Relaxed structures from a DFT study of the aqueous cleavage of the Ge-O bond of GeF3-OGe(OH)3 (a cluster model of GeO2) by F⁻; 3 further explicit waters

They can include metastable forms and fragments. Learned potentials proposed many of the starting structures.

The reactants' complex (4 F, 2 Ge, 9 H and 7 O atoms, charge -1, singlet), relaxed in B3LYP-D4 in a continuum of water:
22
pbc="F F F"
O 0.98 1.071 1.674
Ge 1.824 0.394 0.292
O 3.429 -0.027 0.899
O 1.9 1.349 -1.17
O 0.977 -1.156 -0.188
Ge 0.338 -2.442 0.754
F -0.216 -3.72 -0.272
F 1.462 -3.16 1.861
F -1.033 -2.008 1.732
F -0.366 2.284 -1.718
O -2.834 -0.133 0.218
O -1.235 -0.173 -2.035
O -1.271 2.142 0.75
H 0.107 1.486 1.389
H 4.013 -0.388 0.212
H 0.993 1.752 -1.414
H -0.963 2.28 -0.186
H -2.312 -0.227 -0.618
H -0.94 0.776 -1.981
H -2.481 -0.82 0.804
H -1.896 1.384 0.676
H -0.475 -0.665 -1.68

The products' complex (4 F, 2 Ge, 9 H and 7 O atoms, charge -1, singlet), relaxed in B3LYP-D4 in a continuum of water:
22
pbc="F F F"
O -2.567 -0.832 0.911
Ge -1.58 0.253 1.884
O -0.108 -0.486 2.534
O -1.153 1.602 0.771
O -2.437 0.798 3.331
Ge 0.607 -1.18 -1.573
F 0.887 -1.494 0.222
F 2.414 -0.896 -1.755
F 0.387 -0.768 -3.338
F 0.847 -2.944 -1.941
O 0.518 0.786 -1.176
O 3.007 1.533 -0.627
O -1.211 -1.316 -1.308
H -2.088 -1.039 0.053
H 0.389 -0.89 1.788
H -0.673 2.32 1.217
H 1.404 1.17 -0.91
H -0.138 1.064 -0.477
H 3.247 0.638 -0.936
H 3.222 1.538 0.32
H -1.685 -1.08 -2.12
H -3.289 1.22 3.128

An intermediate (4 F, 2 Ge, 9 H and 7 O atoms, charge -1, singlet), relaxed in B3LYP-D4 in a continuum of water:
22
pbc="F F F"
O 0.185 0.488 -2.558
Ge 1.496 0.331 -1.379
O 2.169 1.925 -0.949
O 2.705 -0.597 -2.3
O 0.971 -0.545 0.049
Ge 0.622 -0.032 1.77
F 1.899 -1.087 2.498
F 0.089 0.557 3.407
F -0.636 -1.374 1.906
F 1.772 1.41 1.689
O -2.174 -2.187 -0.156
O -0.815 1.213 1.081
O -2.085 0.342 -1.02
H -0.692 0.484 -2.101
H 2.151 2.002 0.029
H 3.568 -0.618 -1.857
H -1.569 -1.987 0.593
H -1.68 -2.798 -0.724
H -1.441 1.483 1.773
H -1.356 0.896 0.283
H -2.224 -0.621 -0.801
H -2.955 0.713 -1.233

An intermediate (4 F, 2 Ge, 9 H and 7 O atoms, charge -1, singlet), relaxed in B3LYP-D4 in a continuum of water:
22
pbc="F F F"
O 2.768 -1.78 1.005
Ge 1.947 -0.855 -0.266
O 2.457 0.827 -0.1
O 2.473 -1.455 -1.849
O 0.19 -1.045 -0.02
Ge -1.138 -0.965 -1.227
F -1.439 -2.432 -2.185
F -2.329 -1.548 0.015
F 0.028 -0.413 -2.569
F 1.41 1.909 2.166
O -2.129 0.514 -1.46
O -0.531 0.532 2.156
O -2.533 1.842 0.94
H 2.482 -2.709 1.032
H 2.121 1.247 0.726
H 1.799 -1.203 -2.51
H -2.334 2.784 0.826
H -1.731 1.084 -2.138
H -0.318 -0.145 1.472
H 0.532 1.314 2.184
H -2.438 1.447 0.041
H -1.287 1.051 1.759

An intermediate (4 F, 2 Ge, 9 H and 7 O atoms, charge -1, singlet), relaxed in B3LYP-D4 in a continuum of water:
22
pbc="F F F"
O -0.096 2.097 -2.687
Ge 0.425 0.656 -1.79
O 0.694 -0.496 -3.112
O 1.927 0.891 -0.866
O -0.818 0.041 -0.674
Ge -1.206 1.026 0.927
F -0.618 2.562 0.048
F -1.842 -0.502 1.702
F -2.893 1.391 0.321
F -1.532 2.003 2.442
O -0.461 -2.374 -0.201
O 1.214 -1.885 1.59
O 0.557 0.679 1.512
H -0.422 2.75 -2.041
H 1.106 -1.32 -2.805
H 1.67 0.874 0.09
H -0.676 -1.355 -0.449
H -0.037 -2.785 -0.975
H 0.264 -2.284 0.561
H 0.997 -0.907 1.664
H 0.761 1.213 2.295
H 0.986 -2.274 2.449

An intermediate (4 F, 2 Ge, 9 H and 7 O atoms, charge -1, singlet), relaxed in B3LYP-D4 in a continuum of water:
22
pbc="F F F"
O 0.087 0.647 -2.393
Ge 1.363 0.047 -1.333
O 2.546 1.233 -0.804
O 2.301 -1.207 -2.154
O 0.582 -0.611 0.171
Ge 0.403 0.231 2.022
F 2.047 -0.44 2.404
F 0.148 0.842 3.714
F -0.369 -1.358 2.441
F -1.268 0.854 1.503
O -1.412 -2.089 -0.604
O 1.19 1.783 1.406
O -2.236 0.508 -0.978
H -0.793 0.665 -1.93
H 2.193 1.61 0.05
H 1.75 -1.778 -2.715
H -1.883 -2.56 0.101
H -0.172 -1.262 -0.044
H 0.504 2.434 1.191
H -1.974 0.741 -0.058
H -1.968 -1.305 -0.813
H -3.038 1.015 -1.176

An intermediate (4 F, 2 Ge, 9 H and 7 O atoms, charge -1, singlet), relaxed in B3LYP-D4 in a continuum of water:
22
pbc="F F F"
O 0.832 0.044 2.642
Ge -0.606 -0.109 1.644
O -1.932 -0.074 2.819
O -0.531 -1.615 0.705
O -0.841 1.269 0.547
Ge -0.232 1.735 -1.042
F -0.66 3.369 -1.561
F -1.721 1.117 -1.917
F 0.724 0.67 -2.105
F 1.352 2.388 -0.403
O -2.3 -1.495 -1.32
O 1.865 -1.595 -0.746
O 2.863 0.416 0.902
H 1.642 0.179 2.073
H -2.8 -0.198 2.401
H -1.195 -1.62 -0.042
H -2.058 -2.061 -2.07
H -2.144 -0.578 -1.632
H 1.587 -0.965 -1.434
H 2.633 -0.343 0.314
H 1.044 -1.721 -0.217
H 2.478 1.187 0.442

A reactant or product on its own (3 F, 2 Ge, 3 H and 4 O atoms, singlet), relaxed in B3LYP-D4 in a continuum of water:
12
pbc="F F F"
O -0.801 -0.196 1.585
Ge 0.491 0.68 0.755
O 0.388 2.438 0.768
O 2.125 0.389 1.344
O 0.348 0.108 -0.941
Ge -0.622 -1.066 -1.737
F -0.204 -1.119 -3.414
F -2.323 -0.745 -1.677
F -0.423 -2.68 -1.141
H -0.828 -0.021 2.542
H -0.475 2.767 0.465
H 2.325 -0.556 1.452
